Relaxed structures: P-4m2 Ga2AsP(100) [zincblende (110)] on Fd-3m Si(110)

1 cell of Ga2AsP(100) on 1 of Si(110), with [010] along [1-10]; the film is strained by −1.8% and −2.3% in the plane and +1.3% along its normal. The learned potential PET-MAD placed the film on the substrate, for up to three pairs of terminations. DFT then relaxed up to 6 Å on each side of the interface, with the rest of the substrate held and the rest of the film rigid, and the same atoms of each slab alone.

The interface (6 As, 12 Ga, 2 H, 6 P and 24 Si atoms), relaxed in r2SCAN+rVV10:
50
Lattice="3.8403 0 0 0 5.431 0 0 0 60.48" pbc="T T F"
H 0.008 2.223 7.096
H 1.932 4.58 7.096
Si 1.927 0.02 8.311
Si 0.008 1.355 8.312
Si 0.006 2.723 10.212
Si 1.927 4.077 10.21
Si 1.922 0.004 12.126
Si 0.004 1.359 12.124
Si 0 2.716 14.039
Si 1.92 4.073 14.039
Si 1.92 0 15.959
Si 0 1.358 15.959
Si 0 2.716 17.879
Si 1.92 4.073 17.879
Si 1.92 0 19.799
Si 0 1.358 19.799
Si 0 2.716 21.719
Si 1.92 4.073 21.719
Si 1.92 0 23.64
Si 0 1.358 23.64
Si 3.838 2.719 25.543
Si 1.919 4.073 25.567
Si 3.835 1.358 27.447
Si 1.915 0.002 27.494
Si 3.83 2.681 29.368
Si 1.911 4.023 29.394
Ga 3.833 1.193 31.225
P 1.912 5.245 31.313
As 3.834 2.478 33.273
Ga 1.914 3.91 33.284
Ga 3.835 1.108 35.258
P 1.914 5.205 35.251
As 3.833 2.489 37.231
Ga 1.914 3.913 37.229
Ga 3.836 1.113 39.213
P 1.915 5.204 39.211
As 3.833 2.489 41.195
Ga 1.914 3.913 41.193
Ga 3.836 1.113 43.177
P 1.915 5.204 43.175
As 3.833 2.489 45.159
Ga 1.914 3.913 45.158
Ga 3.836 1.113 47.141
P 1.915 5.204 47.139
Ga 1.914 3.894 49.087
As 3.833 2.454 49.154
P 1.912 5.199 51.056
Ga 3.834 1.113 51.221
Ga 1.908 3.489 52.631
As 3.827 2.298 53.385

The strained slab of P-4m2 Ga2AsP(100) [zincblende (110)] alone (6 As, 12 Ga and 6 P atoms), relaxed in r2SCAN+rVV10:
24
Lattice="3.8403 0 0 0 5.431 0 0 0 35.84" pbc="T T F"
P 1.914 5.013 6.766
Ga 3.834 0.731 7.328
As 3.834 2.495 8.944
Ga 1.914 3.939 8.883
Ga 3.834 1.099 10.936
P 1.914 5.188 10.913
As 3.833 2.489 12.906
Ga 1.914 3.913 12.905
Ga 3.836 1.113 14.888
P 1.915 5.204 14.886
As 3.833 2.489 16.87
Ga 1.914 3.913 16.869
Ga 3.836 1.113 18.852
P 1.915 5.204 18.85
As 3.833 2.489 20.834
Ga 1.914 3.913 20.833
Ga 3.836 1.113 22.817
P 1.915 5.204 22.814
As 3.833 2.454 24.83
Ga 1.914 3.894 24.763
P 1.912 5.199 26.731
Ga 3.834 1.113 26.896
Ga 1.908 3.489 28.306
As 3.827 2.298 29.06

The interface (6 As, 12 Ga, 2 H, 6 P and 24 Si atoms), relaxed in r2SCAN+rVV10:
50
Lattice="3.8403 0 0 0 5.431 0 0 0 60.48" pbc="T T F"
H 0.008 2.223 7.123
H 1.932 4.58 7.123
Si 1.927 0.02 8.339
Si 0.008 1.355 8.34
Si 0.006 2.723 10.24
Si 1.927 4.077 10.238
Si 1.922 0.004 12.153
Si 0.004 1.359 12.152
Si 0 2.716 14.066
Si 1.92 4.073 14.066
Si 1.92 0 15.987
Si 0 1.358 15.987
Si 0 2.716 17.907
Si 1.92 4.073 17.907
Si 1.92 0 19.827
Si 0 1.358 19.827
Si 0 2.716 21.747
Si 1.92 4.073 21.747
Si 1.92 0 23.667
Si 0 1.358 23.667
Si 3.837 2.715 25.58
Si 1.918 4.069 25.586
Si 1.914 0.003 27.499
Si 3.835 1.353 27.491
Si 3.832 2.683 29.417
Si 1.911 4.016 29.371
Ga 3.834 1.289 31.359
As 1.914 5.253 31.378
P 3.835 2.483 33.383
Ga 1.916 3.82 33.351
As 1.915 5.206 35.329
Ga 3.836 1.2 35.356
P 3.838 2.491 37.318
Ga 1.918 3.83 37.32
Ga 3.836 1.2 39.3
As 1.916 5.206 39.302
P 3.838 2.491 41.282
Ga 1.918 3.83 41.284
Ga 3.836 1.2 43.264
As 1.916 5.206 43.266
P 3.838 2.491 45.246
Ga 1.918 3.83 45.248
Ga 3.836 1.2 47.229
As 1.916 5.206 47.23
P 3.836 2.471 49.214
Ga 1.917 3.814 49.196
Ga 3.834 1.216 51.244
As 1.913 5.21 51.182
Ga 1.911 3.454 52.803
P 3.831 2.304 53.357

The strained slab of P-4m2 Ga2AsP(100) [zincblende (110)] alone (6 As, 12 Ga and 6 P atoms), relaxed in r2SCAN+rVV10:
24
Lattice="3.8403 0 0 0 5.431 0 0 0 35.84" pbc="T T F"
As 1.915 5.022 6.766
Ga 3.835 0.78 7.532
Ga 1.916 3.839 8.934
P 3.836 2.491 9.098
As 1.917 5.175 11.001
Ga 3.837 1.188 11.074
P 3.838 2.491 13.022
Ga 1.918 3.83 13.024
Ga 3.836 1.2 15.005
As 1.916 5.206 15.006
P 3.838 2.491 16.986
Ga 1.918 3.83 16.988
Ga 3.836 1.2 18.969
As 1.916 5.206 18.97
P 3.838 2.491 20.95
Ga 1.918 3.83 20.952
Ga 3.836 1.2 22.933
As 1.916 5.206 22.934
P 3.836 2.471 24.918
Ga 1.917 3.814 24.901
Ga 3.834 1.216 26.948
As 1.913 5.21 26.887
Ga 1.911 3.454 28.507
P 3.831 2.304 29.061
